Relaxed crystal structures

CoCrO4 (I-4), relaxed in PBE:
{"group": "I-4", "cell": {"a": 5.621, "c": 8.069}, "sites": [["Co", "2a", 0, 0, 0], ["Cr", "2c", 0, 0.5, 0.25], ["O", "8g", 0.0597, 0.265, 0.1308]]}

CoV2O6 (C2/m), relaxed in PBE:
{"group": "C2/m", "cell": {"a": 9.987, "b": 3.538, "c": 6.904, "beta": 100.71}, "sites": [["Co", "2a", 0, 0, 0], ["V", "4i", 0.7549, 0, 0.31], ["O", "4i", 0.6079, 0, 0.1464], ["O", "4i", 0.8839, 0, 0.1859], ["O", "4i", 0.7304, 0, 0.5981]]}

LaCoO2 (R-3m), relaxed in PBE:
{"group": "R-3m", "cell": {"a": 3.931, "c": 16.424}, "sites": [["Co", "3a", 0, 0, 0], ["La", "3b", 0, 0, 0.5], ["O", "6c", 0, 0, 0.1085]]}

Co2MnO5 (C2/c), relaxed in PBE:
{"group": "C2/c", "cell": {"a": 9.384, "b": 4.819, "c": 6.918, "beta": 111.51}, "sites": [["Mn", "4a", 0, 0, 0], ["Co", "8f", 0.1231, 0.5068, 0.2108], ["O", "4e", 0, 0.1916, 0.25], ["O", "8f", 0.0852, 0.6578, 0.4446], ["O", "8f", 0.1913, 0.8422, 0.1466]]}

CoOsO4 (I-4), relaxed in PBE:
{"group": "I-4", "cell": {"a": 5.278, "c": 8.545}, "sites": [["Co", "2a", 0, 0, 0], ["Os", "2c", 0, 0.5, 0.25], ["O", "8g", 0.1306, 0.2571, 0.1256]]}

CoOsO4 (F-43m), relaxed in PBE:
{"group": "F-43m", "cell": {"a": 8.395}, "sites": [["Co", "4a", 0, 0, 0], ["Os", "4c", 0.25, 0.25, 0.25], ["O", "16e", 0.1266, 0.1266, 0.1266]]}
